Relaxed surfaces of CuC20Ti24S16Hf8 (R3m)

Miller indices refer to the conventional cell with roughly a = 6.5 Å, c = 76.3 Å. A slab's termination, or an adsorbate's site, needn't be the most stable one. Unless it was free, the lattice is the bulk crystal's, which may come from another functional.

A (0001) slab (20 C, 1 Cu, 8 Hf, 16 S and 24 Ti atoms), relaxed in r2SCAN with the first 36 atoms held:
69
Lattice="6.4604 0 0 -3.2302 5.5949 0 0 0 38.2613" pbc="T T F"
S 0 0 6.251
S 3.23 0 6.251
S -1.615 2.798 6.251
S 1.615 2.798 6.251
Ti 1.616 0.933 7.761
Ti 4.844 0.933 7.761
Ti 0 3.73 7.761
Ti 3.23 3.728 7.761
C 0 1.865 8.957
C 3.23 1.865 8.959
C -1.615 4.662 8.957
C 1.615 4.662 8.957
Hf 0 0 10.284
Hf -1.612 2.799 10.298
Hf 1.612 2.799 10.298
Hf 0 5.592 10.298
C 1.615 0.932 11.7
C 4.845 0.932 11.7
C 0 3.73 11.699
C 3.23 3.73 11.7
Ti 0 1.864 12.773
Ti 3.23 1.865 12.772
Ti -1.616 4.663 12.773
Ti 1.616 4.663 12.773
S 0 0 14.467
S 3.23 0 14.466
S -1.615 2.798 14.466
S 1.615 2.798 14.466
Ti 0 1.865 16.165
Ti 3.23 1.865 16.165
Ti -1.615 4.662 16.165
Ti 1.615 4.662 16.165
C 1.615 0.933 17.263
C 4.845 0.933 17.263
C 0 3.73 17.262
C 3.23 3.73 17.263
Ti 0 0 18.361
Ti 3.23 0 18.36
Ti -1.615 2.797 18.36
Ti 1.615 2.797 18.36
S 0 1.865 20.058
S 3.23 1.865 20.059
S -1.615 4.662 20.058
S 1.615 4.662 20.058
Ti 0 0 21.753
Ti 3.23 -0.001 21.754
Ti -1.615 2.798 21.754
Ti 1.615 2.798 21.754
C 1.615 0.932 22.825
C 4.845 0.932 22.825
C 0 3.73 22.823
C 3.23 3.73 22.825
Hf 0 1.86 24.219
Hf 3.23 1.865 24.213
Hf -1.619 4.665 24.219
Hf 1.619 4.665 24.219
C 0 0 25.592
C -1.61 2.8 25.581
C 1.61 2.8 25.581
C 0 5.589 25.581
Ti 1.634 0.944 26.729
Ti 4.826 0.944 26.729
Ti 0 3.73 26.682
Ti 3.23 3.708 26.729
S 0 1.8 28.306
S 3.23 1.865 28.27
S -1.671 4.695 28.306
S 1.671 4.695 28.306
Cu 0 3.73 29.325

A (0001) slab with H added as an adsorbate (20 C, 1 Cu, 1 H, 8 Hf, 16 S and 24 Ti atoms), relaxed in r2SCAN with the first 33 atoms held:
70
Lattice="6.4604 0 0 -3.2302 5.5949 0 0 0 38.2613" pbc="T T F"
Cu 0 3.73 6.432
S 0 1.801 7.455
S 3.23 1.865 7.491
S -1.67 4.694 7.455
S 1.67 4.694 7.455
Ti 1.635 0.944 9.029
Ti 4.826 0.944 9.029
Ti 3.23 3.707 9.029
Ti 0 3.73 9.075
C 0 0 10.175
C -1.613 2.799 10.184
C 1.613 2.799 10.184
C 0 5.592 10.184
Hf 0 1.862 11.533
Hf 3.23 1.865 11.542
Hf -1.618 4.664 11.533
Hf 1.618 4.664 11.533
C 1.615 0.933 12.936
C 4.845 0.933 12.936
C 0 3.73 12.936
C 3.23 3.73 12.936
Ti 0 0 14.008
Ti -1.614 2.798 14.008
Ti 1.614 2.798 14.008
Ti 0 5.593 14.008
S 0 1.865 15.702
S 3.23 1.865 15.702
S -1.615 4.662 15.702
S 1.615 4.662 15.702
Ti 0 0 17.4
Ti 3.23 0 17.4
Ti -1.615 2.797 17.4
Ti 1.615 2.797 17.4
C 1.615 0.932 18.499
C 4.845 0.932 18.499
C 0 3.73 18.501
C 3.23 3.73 18.499
Ti 0 1.864 19.599
Ti 3.23 1.865 19.598
Ti -1.616 4.662 19.599
Ti 1.615 4.662 19.6
S 3.229 0 21.296
S 6.46 0 21.293
S 1.615 2.796 21.296
S 4.844 2.796 21.296
Ti -0.001 1.863 22.994
Ti 3.229 1.864 22.992
Ti -1.618 4.662 22.994
Ti 1.615 4.662 22.994
C 1.613 0.931 24.063
C 4.845 0.931 24.062
C -0.001 3.729 24.057
C 3.229 3.73 24.062
Hf -1.612 2.799 25.454
Hf 1.609 2.799 25.453
Hf -0.002 5.588 25.453
Hf 3.229 5.594 25.483
C -0.002 1.865 26.818
C 3.228 1.864 26.811
C -1.616 4.661 26.818
C 1.613 4.661 26.818
Ti 1.669 0.963 27.964
Ti 4.788 0.963 27.963
Ti -0.002 3.729 27.971
Ti 3.228 3.666 27.963
S 3.228 5.594 29.44
S 3.228 0.001 29.509
S 1.615 2.796 29.509
S 4.841 2.795 29.509
H 3.228 5.594 30.781

A (0001) slab with H added as an adsorbate (20 C, 1 Cu, 1 H, 8 Hf, 16 S and 24 Ti atoms), relaxed in r2SCAN with the first 33 atoms held:
70
Lattice="6.4604 0 0 -3.2302 5.5949 0 0 0 38.2613" pbc="T T F"
Cu 0 3.73 6.432
S 0 1.801 7.455
S 3.23 1.865 7.491
S -1.67 4.694 7.455
S 1.67 4.694 7.455
Ti 1.635 0.944 9.029
Ti 4.826 0.944 9.029
Ti 3.23 3.707 9.029
Ti 0 3.73 9.075
C 0 0 10.175
C -1.613 2.799 10.184
C 1.613 2.799 10.184
C 0 5.592 10.184
Hf 0 1.862 11.533
Hf 3.23 1.865 11.542
Hf -1.618 4.664 11.533
Hf 1.618 4.664 11.533
C 1.615 0.933 12.936
C 4.845 0.933 12.936
C 0 3.73 12.936
C 3.23 3.73 12.936
Ti 0 0 14.008
Ti -1.614 2.798 14.008
Ti 1.614 2.798 14.008
Ti 0 5.593 14.008
S 0 1.865 15.702
S 3.23 1.865 15.702
S -1.615 4.662 15.702
S 1.615 4.662 15.702
Ti 0 0 17.4
Ti 3.23 0 17.4
Ti -1.615 2.797 17.4
Ti 1.615 2.797 17.4
C 1.616 0.932 18.498
C 4.846 0.933 18.5
C 0 3.73 18.499
C 3.231 3.73 18.498
Ti 0.001 1.865 19.598
Ti 3.23 1.865 19.598
Ti -1.614 4.663 19.597
Ti 1.616 4.662 19.597
S 0.001 0 21.294
S 3.231 0 21.294
S -1.614 2.797 21.294
S 1.616 2.798 21.292
Ti 0.002 1.865 22.991
Ti 3.23 1.866 22.991
Ti -1.614 4.662 22.989
Ti 1.616 4.662 22.991
C 1.616 0.931 24.059
C 4.846 0.933 24.06
C 0.001 3.73 24.059
C 3.232 3.73 24.059
Hf 3.236 0.001 25.454
Hf 6.457 0.001 25.454
Hf 1.616 2.799 25.472
Hf 4.847 2.794 25.453
C 0.006 1.867 26.817
C 3.227 1.867 26.816
C -1.614 4.667 26.817
C 1.617 4.655 26.82
Ti 1.617 0.898 27.942
Ti 4.847 0.929 27.981
Ti -0.038 3.733 27.968
Ti 3.272 3.731 27.967
S 3.222 0.001 29.498
S -1.613 2.797 29.507
S -3.221 5.593 29.499
S 1.615 2.971 29.663
H 1.587 1.641 29.998

A (0001) slab with OH added as an adsorbate (20 C, 1 Cu, 1 H, 8 Hf, 1 O, 16 S and 24 Ti atoms), relaxed in r2SCAN with the first 36 atoms held:
71
Lattice="6.4604 0 0 -3.2302 5.5949 0 0 0 38.2613" pbc="T T F"
S 0 0 6.251
S 3.23 0 6.251
S -1.615 2.798 6.251
S 1.615 2.798 6.251
Ti 1.616 0.933 7.761
Ti 4.844 0.933 7.761
Ti 0 3.73 7.761
Ti 3.23 3.728 7.761
C 0 1.865 8.957
C 3.23 1.865 8.959
C -1.615 4.662 8.957
C 1.615 4.662 8.957
Hf 0 0 10.284
Hf -1.612 2.799 10.298
Hf 1.612 2.799 10.298
Hf 0 5.592 10.298
C 1.615 0.932 11.7
C 4.845 0.932 11.7
C 0 3.73 11.699
C 3.23 3.73 11.7
Ti 0 1.864 12.773
Ti 3.23 1.865 12.772
Ti -1.616 4.663 12.773
Ti 1.616 4.663 12.773
S 0 0 14.467
S 3.23 0 14.466
S -1.615 2.798 14.466
S 1.615 2.798 14.466
Ti 0 1.865 16.165
Ti 3.23 1.865 16.165
Ti -1.615 4.662 16.165
Ti 1.615 4.662 16.165
C 1.615 0.933 17.263
C 4.845 0.933 17.263
C 0 3.73 17.262
C 3.23 3.73 17.263
Ti 0 0 18.361
Ti 3.23 0 18.361
Ti -1.615 2.797 18.361
Ti 1.615 2.797 18.36
S -0.001 1.865 20.058
S 3.23 1.865 20.059
S -1.615 4.662 20.058
S 1.614 4.662 20.058
Ti 6.459 0 21.753
Ti -1.615 2.798 21.752
Ti 1.613 2.798 21.752
Ti -0.001 5.592 21.753
C 1.614 0.933 22.823
C 4.844 0.932 22.824
C -0.001 3.729 22.823
C 3.229 3.73 22.823
Hf -0.001 1.861 24.225
Hf 3.229 1.864 24.216
Hf -1.619 4.664 24.229
Hf 1.616 4.664 24.228
C -1.617 2.8 25.578
C 1.614 2.8 25.578
C -0.002 5.593 25.576
C 3.229 5.593 25.583
Ti 1.631 0.949 26.737
Ti 4.827 0.948 26.737
Ti -0.001 3.729 26.734
Ti 3.228 3.698 26.739
S -0.002 1.827 28.283
S 3.229 1.865 28.271
S -1.647 4.687 28.299
S 1.644 4.688 28.296
Cu -0.006 3.804 29.543
O 0.047 3.526 31.307
H 0.133 4.321 31.845

A (0001) slab with OH added as an adsorbate (20 C, 1 Cu, 1 H, 8 Hf, 1 O, 16 S and 24 Ti atoms), relaxed in r2SCAN with the first 33 atoms held:
71
Lattice="6.4604 0 0 -3.2302 5.5949 0 0 0 38.2613" pbc="T T F"
Cu 0 3.73 6.432
S 0 1.801 7.455
S 3.23 1.865 7.491
S -1.67 4.694 7.455
S 1.67 4.694 7.455
Ti 1.635 0.944 9.029
Ti 4.826 0.944 9.029
Ti 3.23 3.707 9.029
Ti 0 3.73 9.075
C 0 0 10.175
C -1.613 2.799 10.184
C 1.613 2.799 10.184
C 0 5.592 10.184
Hf 0 1.862 11.533
Hf 3.23 1.865 11.542
Hf -1.618 4.664 11.533
Hf 1.618 4.664 11.533
C 1.615 0.933 12.936
C 4.845 0.933 12.936
C 0 3.73 12.936
C 3.23 3.73 12.936
Ti 0 0 14.008
Ti -1.614 2.798 14.008
Ti 1.614 2.798 14.008
Ti 0 5.593 14.008
S 0 1.865 15.702
S 3.23 1.865 15.702
S -1.615 4.662 15.702
S 1.615 4.662 15.702
Ti 0 0 17.4
Ti 3.23 0 17.4
Ti -1.615 2.797 17.4
Ti 1.615 2.797 17.4
C 1.615 0.933 18.498
C 4.845 0.933 18.498
C 0 3.73 18.5
C 3.23 3.73 18.498
Ti 0 1.864 19.598
Ti 3.23 1.865 19.596
Ti -1.616 4.663 19.598
Ti 1.616 4.663 19.598
S 0 0 21.291
S 3.23 0.001 21.294
S 1.616 2.797 21.294
S 4.844 2.797 21.294
Ti 0 1.863 22.991
Ti 3.23 1.865 22.989
Ti -1.616 4.663 22.992
Ti 1.616 4.663 22.992
C 1.612 0.93 24.059
C 4.848 0.931 24.059
C -0.001 3.73 24.054
C 3.23 3.733 24.059
Hf 0.001 -0.001 25.482
Hf -1.611 2.799 25.452
Hf 1.61 2.799 25.453
Hf -0.001 5.589 25.454
C 0.002 1.868 26.814
C 3.227 1.864 26.804
C -1.612 4.661 26.821
C 1.611 4.659 26.81
Ti 1.671 0.968 27.973
Ti 4.799 0.963 27.952
Ti 0 3.727 27.97
Ti 3.23 3.664 27.961
S 6.45 0.003 29.401
S 3.245 -0.001 29.519
S -1.612 2.795 29.508
S 1.62 2.799 29.515
O 6.368 0.041 31.024
H 5.419 0.065 31.246
